Relaxed structures from a DFT study of an O vacancy near the interface of SiO2 on Si(001) (model 2)

They can include metastable forms and reference structures, such as a clean host or a free molecule. Learned potentials proposed many of the starting structures, and made any amorphous part.

A periodic cell (H6O83Si167, charge -2), relaxed in r2SCAN:
256
Lattice="12.1738 0 0 0 12.1738 0 0.0833 -0.0539 29.9199" pbc="T T T"
H 12.094 8.169 0.049
Si 9.055 6.94 0.22
Si 7.022 10.746 0.554
Si 4.091 5.242 0.679
O 7.848 7.943 0.653
Si 0.932 0.41 0.821
O 8.569 5.566 0.922
H 3.514 1.24 1.101
Si 10.054 3.014 1.088
O 3.841 6.794 1.059
Si 11.15 7.749 1.1
O 2.042 11.421 1.136
Si 4.902 1.758 1.226
Si 0.013 4.095 1.233
Si 10.909 11.643 1.255
O 2.981 9.103 1.873
Si 7.313 8.84 1.951
Si 6.138 0.053 2.227
Si 8.727 4.589 2.239
Si 1.134 2.332 2.301
Si 4.73 3.758 2.378
Si 3.533 7.655 2.42
Si 9.916 1.155 2.474
Si 12.05 6.069 2.472
Si 10.986 9.658 2.464
Si 2.507 10.565 2.456
Si 6.735 4.276 3.537
Si 5.583 8.005 3.504
Si 7.928 0.666 3.637
Si 9.024 9.191 3.623
Si 4.342 11.502 3.623
Si 2.954 3.001 3.691
Si 1.793 6.68 3.715
Si 10.26 5.465 3.82
Si 0.63 10.225 3.83
Si 11.639 1.815 3.876
Si 6.117 6.13 4.89
Si 3.674 1.166 4.987
Si 7.303 2.483 4.987
Si 9.643 7.355 5.048
Si 4.932 9.714 5.015
Si 8.489 10.998 5.018
Si 2.388 4.84 5.058
Si 0.043 12.109 5.137
Si 10.959 3.663 5.159
Si 1.212 8.437 5.178
Si 4.284 5.489 6.316
Si 1.887 0.569 6.43
Si 5.484 1.836 6.357
Si 9.103 3.038 6.432
Si 7.851 6.708 6.399
Si 3.096 9.104 6.409
Si 6.698 10.368 6.403
Si 10.33 11.544 6.415
Si 0.607 4.273 6.492
Si 11.496 7.892 6.452
Si 6.091 0.016 7.746
Si 4.872 3.667 7.725
Si 9.731 1.203 7.772
Si 1.241 2.401 7.779
Si 8.495 4.881 7.768
Si 12.141 6.095 7.827
Si 3.669 7.278 7.752
Si 7.276 8.54 7.768
Si 10.934 9.736 7.793
Si 2.474 10.927 7.786
Si 7.912 0.587 9.121
Si 11.575 1.787 9.131
Si 3.062 3.043 9.121
Si 6.678 4.26 9.13
Si 1.83 6.727 9.132
Si 5.457 7.933 9.13
Si 9.101 9.133 9.136
Si 0.611 10.347 9.128
Si 4.288 11.582 9.131
Si 10.312 5.471 9.161
Si 3.652 1.21 10.506
Si 7.272 2.393 10.467
Si 10.935 3.614 10.475
Si 2.443 4.882 10.459
Si 6.086 6.116 10.472
Si 9.722 7.328 10.501
Si 1.216 8.55 10.52
Si 4.873 9.768 10.498
Si 8.524 10.961 10.509
Si 12.183 12.143 10.533
Si 9.101 2.968 11.809
Si 0.599 4.271 11.791
Si 4.268 5.499 11.82
Si 1.844 0.574 11.899
Si 5.466 1.808 11.88
Si 7.896 6.743 11.852
Si 11.538 7.961 11.868
Si 3.041 9.201 11.869
Si 6.693 10.382 11.864
Si 10.355 11.522 11.901
Si 1.241 2.464 13.142
Si 8.472 4.826 13.077
Si 12.113 6.087 13.133
Si 3.687 7.351 13.142
Si 9.698 1.168 13.231
Si 4.887 3.687 13.194
Si 7.36 8.61 13.24
Si 10.978 9.733 13.349
Si 6.016 12.142 13.28
Si 2.415 10.944 13.362
Si 10.243 5.423 14.43
Si 1.795 6.773 14.382
Si 11.587 1.853 14.464
Si 3.059 3.084 14.513
Si 6.726 4.281 14.544
Si 5.517 7.963 14.511
Si 7.852 0.535 14.614
Si 9.157 9.144 14.735
Si 0.595 10.344 14.805
Si 4.244 11.518 14.765
Si 2.474 5.015 15.714
Si 10.944 3.659 15.809
Si 6.356 6.218 15.823
Si 7.371 2.453 15.877
Si 9.426 7.065 15.881
Si 12.146 0.18 15.999
Si 3.636 1.318 15.959
Si 1.145 8.331 16.039
Si 4.859 9.578 16.109
Si 8.491 10.986 16.144
O 7.874 6.657 16.46
Si 0.449 4.802 16.971
Si 4.221 6.054 16.994
Si 11.567 6.994 17.091
Si 10.095 0.284 17.214
Si 5.523 1.992 17.211
Si 9.342 2.595 17.182
Si 1.723 1.121 17.313
Si 3.227 8.228 17.291
Si 6.747 9.966 17.523
O 5.226 3.308 18.123
O 5.984 0.855 18.282
H 2.081 0.134 18.362
Si 1.346 3.246 18.46
O 9.151 3.322 18.675
Si 4.234 4.46 18.673
O 11.388 7.446 18.674
O 10.476 9.95 18.768
O 3.019 8.525 18.912
O 2.793 3.784 19.015
Si 5.984 11.589 18.997
Si 10.621 11.501 19.249
Si 7.32 8.422 19.333
O 8.895 7.957 19.4
Si 10.426 8.483 19.438
O 6.347 7.105 19.491
O 4.494 11.326 19.599
O 0.447 2.993 19.793
O 12.129 11.742 19.834
O 4.875 4.963 20.078
Si 8.932 3.096 20.259
O 6.975 11.631 20.286
O 8.021 1.793 20.504
Si 2.984 8.32 20.514
O 9.609 11.806 20.494
Si 5.438 6.367 20.629
H 7.073 9.193 20.572
O 2.37 0.044 20.852
O 11.071 8.675 20.908
Si 8.188 0.254 20.971
O 10.329 2.802 21.01
O 8.235 4.373 20.981
O 4.163 7.308 21.003
O 1.511 7.837 20.987
Si 3.671 11.256 20.979
Si 11.921 2.758 21.211
O 3.225 9.733 21.248
Si 0.786 12.122 21.172
Si 0.064 7.895 21.712
O 0.23 1.331 21.788
O 11.701 6.375 21.819
O 6.355 5.963 21.915
O 4.598 11.698 22.224
O 0.127 3.858 22.316
Si 7.342 4.728 22.294
O 0.638 10.979 22.282
H 8.106 0.136 22.43
O 6.556 3.375 22.741
Si 12.005 5.293 22.965
O 0.126 8.625 23.169
Si 12.219 10.201 23.546
O 8.247 5.163 23.574
O 1.145 5.802 23.734
Si 4.604 -0.017 23.766
O 4.95 1.554 23.778
O 10.704 10.73 23.78
O 10.808 5.297 24.035
Si 6.106 2.617 24.099
O 3.141 11.88 24.399
Si 9.422 4.761 24.62
O 5.711 11.383 24.637
O 9.568 3.148 24.735
O 7.339 1.832 24.816
O 8.204 10.618 24.768
O 0.954 10.488 24.864
O 3.242 5.201 25
O 5.609 6.339 24.96
O 6.317 8.864 24.956
Si 9.725 11.073 25.022
O 5.5 3.729 25.091
O 9.666 0.514 25.232
Si 1.661 5.401 25.197
Si 8.838 1.893 25.443
Si 6.728 10.374 25.358
Si 4.745 5.081 25.503
Si 2.379 10.963 25.484
O 0.978 3.975 25.607
Si 6.042 7.588 25.89
O 3.296 9.69 25.88
O 9.181 5.435 26.074
O 1.306 6.617 26.21
O 10.306 10.152 26.213
O 2.918 2.477 26.568
O 7.374 7.235 26.73
O 0.456 1.554 26.81
Si 1.375 2.913 26.776
O 4.846 7.899 26.931
O 2.15 11.756 26.87
O 8.761 2.215 27.019
O 6.679 10.522 26.984
O 4.721 5.15 27.117
H 3.618 2.635 27.212
Si 8.269 6.008 27.287
Si 3.727 8.996 27.291
O 12.022 8.497 27.488
Si 1.095 7.427 27.603
Si 11.124 9.866 27.57
Si 0.902 0.227 27.668
O 7.29 4.8 27.764
O 12.003 11.206 27.824
O 2.425 8.3 27.945
O 5.416 2.909 28.085
O 1.118 3.697 28.146
O 5.517 0.293 28.25
Si 5.755 4.5 28.165
O 4.419 10.062 28.305
Si 5.844 10.865 28.368
O 9.267 0.141 28.491
Si 8.873 1.713 28.54
O 9.148 6.576 28.523
O 0.914 6.274 28.737
O 10 9.784 28.753
Si 5.858 1.668 29.053
O 1.272 0.734 29.159
O 7.453 1.834 29.293
Si 1.298 4.781 29.315
O 9.886 2.64 29.386
O 5.476 5.13 29.613
Si 9.386 11.088 29.593
O 2.878 4.716 29.735

A periodic cell (H6O83Si167, charge +1, net moment 1 μB), relaxed in r2SCAN:
256
Lattice="12.1738 0 0 0 12.1738 0 0.0833 -0.0539 29.9199" pbc="T T T"
H 12.126 8.182 0.067
Si 9.063 6.943 0.204
Si 7.016 10.743 0.536
Si 4.1 5.245 0.669
O 7.852 7.93 0.668
Si 0.928 0.403 0.81
O 8.598 5.572 0.933
H 3.515 1.228 1.134
Si 10.053 3.003 1.09
O 3.859 6.796 1.071
Si 11.158 7.751 1.089
Si 4.903 1.754 1.22
Si 0.016 4.09 1.217
O 2.033 11.416 1.152
Si 10.9 11.64 1.258
Si 7.308 8.842 1.934
O 2.972 9.095 1.904
Si 6.139 0.047 2.212
Si 8.727 4.587 2.234
Si 1.126 2.329 2.296
Si 4.731 3.754 2.371
Si 3.532 7.646 2.422
Si 9.911 1.144 2.484
Si 12.047 6.062 2.462
Si 10.98 9.649 2.465
Si 2.501 10.562 2.462
Si 6.731 4.271 3.537
Si 5.583 7.998 3.517
Si 7.919 0.659 3.639
Si 9.018 9.187 3.628
Si 4.347 11.497 3.62
Si 2.95 3.002 3.679
Si 1.78 6.669 3.713
Si 10.267 5.455 3.825
Si 0.616 10.222 3.836
Si 11.638 1.812 3.874
Si 6.123 6.124 4.902
Si 3.67 1.163 4.981
Si 7.301 2.476 4.994
Si 9.629 7.347 5.045
Si 4.927 9.711 5.019
Si 8.479 10.992 5.024
Si 2.387 4.832 5.055
Si 0.034 12.104 5.136
Si 10.968 3.654 5.162
Si 1.211 8.427 5.171
Si 4.28 5.481 6.315
Si 1.885 0.568 6.422
Si 5.479 1.833 6.354
Si 9.102 3.038 6.429
Si 7.844 6.709 6.415
Si 11.483 7.892 6.442
Si 3.087 9.099 6.412
Si 6.691 10.365 6.414
Si 10.322 11.545 6.415
Si 0.609 4.273 6.492
Si 6.082 0.015 7.748
Si 4.875 3.661 7.72
Si 3.67 7.275 7.749
Si 9.726 1.199 7.772
Si 1.245 2.401 7.778
Si 8.495 4.878 7.768
Si 12.139 6.094 7.821
Si 7.269 8.537 7.777
Si 10.925 9.731 7.793
Si 2.47 10.923 7.785
Si 7.907 0.591 9.12
Si 11.575 1.788 9.124
Si 3.06 3.044 9.121
Si 6.674 4.26 9.129
Si 1.82 6.728 9.128
Si 5.446 7.932 9.139
Si 9.092 9.136 9.143
Si 0.61 10.345 9.127
Si 4.281 11.584 9.133
Si 10.305 5.475 9.159
Si 3.653 1.212 10.506
Si 7.27 2.398 10.467
Si 10.94 3.613 10.464
Si 2.44 4.885 10.454
Si 6.09 6.113 10.472
Si 9.719 7.327 10.5
Si 1.218 8.544 10.517
Si 4.863 9.767 10.507
Si 8.517 10.962 10.513
Si 12.182 12.144 10.524
Si 9.099 2.971 11.804
Si 0.595 4.272 11.785
Si 4.261 5.504 11.818
Si 1.844 0.579 11.893
Si 5.466 1.811 11.882
Si 7.888 6.75 11.852
Si 11.534 7.962 11.863
Si 3.033 9.209 11.877
Si 6.688 10.387 11.866
Si 10.357 11.525 11.896
Si 1.243 2.468 13.14
Si 8.474 4.832 13.068
Si 12.122 6.089 13.127
Si 3.689 7.355 13.145
Si 9.705 1.17 13.225
Si 4.887 3.687 13.184
Si 7.358 8.611 13.238
Si 10.977 9.737 13.347
Si 6.017 12.149 13.28
Si 2.412 10.951 13.37
Si 10.245 5.426 14.42
Si 1.793 6.779 14.378
Si 11.594 1.851 14.463
Si 3.057 3.086 14.513
Si 6.729 4.276 14.535
Si 5.514 7.981 14.517
Si 7.859 0.539 14.609
Si 9.147 9.165 14.734
Si 0.592 10.353 14.807
Si 4.245 11.527 14.768
Si 2.497 5.029 15.706
Si 10.976 3.669 15.796
Si 6.364 6.217 15.811
Si 7.391 2.458 15.875
Si 9.426 7.083 15.868
Si 12.148 0.185 16.005
Si 3.64 1.325 15.96
Si 1.137 8.333 16.028
Si 4.85 9.588 16.121
Si 8.484 10.995 16.155
O 7.884 6.646 16.43
Si 0.483 4.803 16.977
Si 4.222 6.063 17.009
Si 11.57 6.997 17.112
Si 10.104 0.282 17.224
Si 5.537 1.995 17.214
Si 9.362 2.612 17.192
Si 1.728 1.113 17.322
Si 3.213 8.238 17.31
Si 6.745 9.968 17.54
O 5.249 3.331 18.091
O 5.987 0.852 18.268
H 2.095 0.108 18.35
Si 1.357 3.231 18.482
O 9.17 3.351 18.663
Si 4.248 4.454 18.684
O 11.391 7.45 18.678
O 10.464 9.946 18.766
O 3.014 8.527 18.917
O 2.814 3.76 19.002
Si 5.978 11.596 19.014
Si 7.324 8.411 19.348
Si 10.619 11.491 19.268
O 8.895 7.941 19.375
O 6.334 7.111 19.488
Si 10.42 8.484 19.451
O 4.486 11.333 19.594
O 0.439 3.001 19.79
O 12.129 11.74 19.826
O 4.884 4.962 20.077
Si 8.933 3.109 20.254
O 6.974 11.636 20.29
O 8.022 1.797 20.445
Si 2.977 8.322 20.53
O 9.601 11.807 20.494
Si 5.437 6.369 20.643
H 7.093 9.2 20.576
O 2.363 0.041 20.837
O 11.061 8.674 20.914
Si 8.185 0.275 20.97
O 10.327 2.796 20.997
O 8.23 4.378 20.972
O 4.153 7.299 20.998
O 1.498 7.849 20.98
Si 3.669 11.262 20.986
Si 11.916 2.757 21.219
O 3.235 9.735 21.248
Si 0.784 12.116 21.175
Si 12.232 7.895 21.725
O 0.225 1.327 21.778
O 11.703 6.374 21.817
O 6.361 5.967 21.917
O 4.597 11.712 22.221
O 0.123 3.859 22.314
Si 7.348 4.729 22.299
O 0.634 10.97 22.277
H 8.104 0.19 22.429
O 6.562 3.376 22.74
Si 12.008 5.294 22.967
O 0.12 8.625 23.177
O 8.259 5.166 23.569
Si 12.216 10.202 23.551
O 1.155 5.799 23.727
Si 4.602 -0.008 23.768
O 4.949 1.561 23.779
O 10.703 10.736 23.783
O 10.818 5.3 24.04
Si 6.109 2.618 24.101
O 3.138 11.882 24.397
Si 9.431 4.763 24.62
O 5.707 11.387 24.637
O 9.572 3.152 24.743
O 7.342 1.83 24.815
O 8.204 10.627 24.77
O 0.952 10.49 24.866
O 3.245 5.193 25.007
O 5.614 6.34 24.959
O 6.319 8.867 24.957
Si 9.725 11.079 25.025
O 5.511 3.731 25.098
O 9.671 0.518 25.247
Si 1.663 5.396 25.192
Si 8.838 1.896 25.443
Si 6.727 10.379 25.35
Si 4.751 5.082 25.5
Si 2.379 10.963 25.481
O 0.976 3.974 25.608
Si 6.043 7.59 25.887
O 3.296 9.69 25.881
O 9.185 5.44 26.073
O 1.304 6.61 26.208
O 10.304 10.158 26.221
O 2.911 2.44 26.555
O 7.372 7.239 26.738
O 0.446 1.551 26.818
Si 1.377 2.902 26.763
O 4.848 7.897 26.932
O 2.146 11.748 26.874
O 8.75 2.218 27.025
O 6.676 10.529 26.984
O 4.728 5.152 27.119
H 3.624 2.645 27.171
Si 8.271 6.013 27.277
Si 3.723 8.988 27.285
O 12.019 8.491 27.499
Si 1.095 7.424 27.593
Si 11.128 9.862 27.566
Si 0.899 0.222 27.662
O 7.304 4.803 27.778
O 12 11.202 27.849
O 2.424 8.291 27.948
O 5.426 2.912 28.089
O 1.146 3.683 28.146
Si 5.766 4.504 28.157
O 5.499 0.288 28.266
O 4.411 10.05 28.313
Si 5.825 10.861 28.348
O 9.277 0.143 28.498
Si 8.864 1.711 28.536
O 9.153 6.581 28.521
O 0.91 6.273 28.741
O 10.004 9.775 28.762
Si 5.857 1.667 29.042
O 1.271 0.73 29.163
O 7.45 1.807 29.31
Si 1.304 4.782 29.295
O 9.868 2.638 29.403
O 5.483 5.124 29.616
Si 9.387 11.081 29.577
O 2.87 4.718 29.766

A periodic cell (H6O83Si167, charge +2), relaxed in r2SCAN:
256
Lattice="12.1738 0 0 0 12.1738 0 0.0833 -0.0539 29.9199" pbc="T T T"
H 12.133 8.175 0.072
Si 9.065 6.928 0.199
Si 7.011 10.734 0.527
Si 4.105 5.239 0.665
O 7.856 7.912 0.679
Si 0.928 0.395 0.807
O 8.607 5.554 0.928
H 3.515 1.221 1.14
Si 10.059 2.991 1.088
O 3.867 6.788 1.078
Si 11.157 7.739 1.085
Si 4.904 1.745 1.215
Si 0.021 4.08 1.21
O 2.029 11.407 1.158
Si 10.898 11.63 1.258
Si 7.307 8.836 1.927
O 2.967 9.084 1.917
Si 6.14 0.036 2.207
Si 8.73 4.576 2.232
Si 1.128 2.321 2.294
Si 4.735 3.745 2.366
Si 3.534 7.637 2.425
Si 9.909 1.13 2.487
Si 12.048 6.051 2.457
Si 10.975 9.635 2.462
Si 2.498 10.554 2.465
Si 6.732 4.261 3.535
Si 5.586 7.99 3.526
Si 7.917 0.65 3.64
Si 9.012 9.18 3.634
Si 4.349 11.491 3.622
Si 2.953 2.994 3.674
Si 1.776 6.655 3.717
Si 10.269 5.446 3.825
Si 0.606 10.214 3.84
Si 11.638 1.807 3.872
Si 6.126 6.114 4.902
Si 3.672 1.155 4.982
Si 7.302 2.468 4.995
Si 9.629 7.336 5.043
Si 4.924 9.703 5.021
Si 8.476 10.984 5.028
Si 2.392 4.819 5.055
Si 0.03 12.095 5.139
Si 10.972 3.647 5.164
Si 1.21 8.415 5.169
Si 4.28 5.476 6.316
Si 1.883 0.568 6.419
Si 5.48 1.829 6.355
Si 9.101 3.034 6.428
Si 7.84 6.705 6.42
Si 11.476 7.888 6.445
Si 3.08 9.096 6.415
Si 6.687 10.362 6.42
Si 10.318 11.541 6.421
Si 0.609 4.27 6.494
Si 4.879 3.657 7.721
Si 6.078 0.011 7.753
Si 9.726 1.196 7.775
Si 1.248 2.397 7.78
Si 8.499 4.874 7.768
Si 12.143 6.09 7.822
Si 3.668 7.267 7.75
Si 7.265 8.531 7.781
Si 10.922 9.723 7.798
Si 2.465 10.917 7.787
Si 7.904 0.593 9.122
Si 11.574 1.791 9.124
Si 3.061 3.046 9.121
Si 6.672 4.262 9.13
Si 1.816 6.731 9.131
Si 5.437 7.933 9.143
Si 9.086 9.138 9.15
Si 0.607 10.347 9.131
Si 4.275 11.586 9.135
Si 10.301 5.479 9.16
Si 3.653 1.214 10.508
Si 7.272 2.401 10.467
Si 10.944 3.616 10.464
Si 2.443 4.885 10.454
Si 6.09 6.113 10.473
Si 9.718 7.325 10.504
Si 1.216 8.543 10.523
Si 4.858 9.765 10.512
Si 8.515 10.962 10.518
Si 12.18 12.146 10.526
Si 9.096 2.979 11.804
Si 0.592 4.28 11.786
Si 4.255 5.511 11.819
Si 1.843 0.586 11.893
Si 5.465 1.818 11.884
Si 7.88 6.757 11.856
Si 11.529 7.972 11.866
Si 3.027 9.216 11.883
Si 6.683 10.393 11.868
Si 10.356 11.532 11.897
Si 1.246 2.475 13.139
Si 8.475 4.838 13.069
Si 12.122 6.096 13.127
Si 9.708 1.177 13.223
Si 4.89 3.694 13.183
Si 3.69 7.357 13.151
Si 7.357 8.615 13.244
Si 6.017 -0.019 13.281
Si 10.975 9.744 13.35
Si 2.41 10.958 13.372
Si 10.242 5.439 14.42
Si 1.786 6.794 14.38
Si 11.593 1.861 14.464
Si 3.053 3.097 14.516
Si 6.722 4.286 14.54
Si 5.509 7.996 14.522
Si 7.861 0.548 14.61
Si 9.147 9.177 14.738
Si 0.591 10.364 14.809
Si 4.246 11.538 14.768
Si 2.504 5.043 15.706
Si 10.979 3.683 15.792
Si 6.366 6.228 15.815
Si 7.396 2.467 15.872
Si 9.427 7.094 15.872
Si 12.148 0.194 16.005
Si 3.642 1.332 15.958
Si 1.135 8.346 16.03
Si 4.85 9.602 16.126
Si 8.484 11.004 16.16
O 7.885 6.656 16.428
Si 0.486 4.813 16.976
Si 4.222 6.078 17.012
Si 11.572 7.007 17.115
Si 10.108 0.29 17.229
Si 5.54 2.003 17.216
Si 9.364 2.622 17.195
Si 1.731 1.118 17.323
Si 3.213 8.252 17.314
Si 6.745 9.978 17.547
O 5.254 3.346 18.078
H 2.101 0.111 18.346
O 5.987 0.861 18.267
Si 1.36 3.235 18.481
O 9.17 3.365 18.659
Si 4.251 4.462 18.685
O 11.391 7.455 18.678
O 10.461 9.95 18.76
O 3.013 8.533 18.917
O 2.818 3.764 18.992
Si 5.976 11.607 19.02
Si 10.62 11.491 19.273
O 8.895 7.943 19.369
Si 7.326 8.415 19.355
O 6.331 7.12 19.491
Si 10.419 8.489 19.453
O 4.483 11.342 19.591
O 0.435 3.008 19.781
O 12.13 11.739 19.823
O 4.886 4.97 20.074
Si 8.931 3.119 20.253
O 6.971 11.646 20.294
O 8.024 1.803 20.43
Si 2.974 8.327 20.533
O 9.597 11.81 20.492
Si 5.436 6.376 20.649
H 7.102 9.21 20.58
O 2.361 0.046 20.831
O 11.06 8.68 20.914
Si 8.185 0.286 20.971
O 10.326 2.805 20.989
O 8.224 4.384 20.97
O 4.149 7.303 20.997
O 1.494 7.855 20.974
Si 3.667 11.269 20.986
Si 11.915 2.764 21.215
O 3.234 9.742 21.245
Si 0.784 12.119 21.175
Si 12.231 7.899 21.726
O 0.223 1.332 21.768
O 11.702 6.378 21.814
O 6.359 5.972 21.92
O 4.596 11.719 22.218
O 0.128 3.864 22.305
Si 7.346 4.732 22.302
O 0.635 10.976 22.278
H 8.108 0.209 22.43
O 6.561 3.378 22.741
Si 12.01 5.297 22.964
O 0.123 8.628 23.175
O 8.262 5.166 23.568
Si 12.216 10.205 23.552
O 1.157 5.799 23.725
Si 4.601 -0.006 23.768
O 4.949 1.562 23.78
O 10.703 10.736 23.782
O 10.82 5.297 24.036
Si 6.11 2.618 24.102
O 3.138 11.881 24.398
Si 9.434 4.761 24.617
O 5.707 11.385 24.633
O 9.573 3.15 24.743
O 7.343 1.828 24.814
O 8.205 10.626 24.767
O 0.951 10.491 24.868
O 3.246 5.188 25.008
O 5.615 6.337 24.958
O 6.32 8.865 24.953
Si 9.725 11.077 25.023
O 5.513 3.728 25.104
O 9.672 0.516 25.249
Si 1.664 5.391 25.188
Si 6.728 10.376 25.343
Si 8.84 1.894 25.441
Si 4.752 5.08 25.499
Si 2.38 10.961 25.48
O 0.976 3.968 25.604
Si 6.045 7.588 25.883
O 3.296 9.686 25.878
O 9.189 5.438 26.071
O 1.302 6.601 26.209
O 10.304 10.156 26.221
O 2.909 2.422 26.553
O 7.373 7.237 26.737
O 0.444 1.546 26.82
Si 1.379 2.895 26.756
O 4.851 7.894 26.931
O 2.147 11.742 26.876
O 8.75 2.214 27.025
O 6.676 10.526 26.98
O 4.727 5.15 27.12
H 3.628 2.649 27.151
Si 8.273 6.011 27.27
Si 3.722 8.982 27.28
O 12.02 8.485 27.501
Si 1.097 7.418 27.59
Si 11.13 9.856 27.562
Si 0.899 0.216 27.66
O 7.307 4.801 27.777
O 2.425 8.284 27.947
O 11.999 11.197 27.856
O 5.428 2.91 28.089
O 1.155 3.678 28.142
Si 5.769 4.503 28.152
O 5.497 0.283 28.265
O 4.409 10.044 28.313
Si 5.819 10.856 28.336
O 9.277 0.135 28.501
Si 8.864 1.704 28.533
O 9.153 6.576 28.519
O 0.911 6.27 28.743
O 10.007 9.765 28.763
Si 5.86 1.662 29.035
O 1.27 0.723 29.165
O 7.452 1.797 29.312
Si 1.309 4.777 29.286
O 9.871 2.625 29.407
O 5.487 5.119 29.616
Si 9.387 11.07 29.57
O 2.87 4.715 29.773
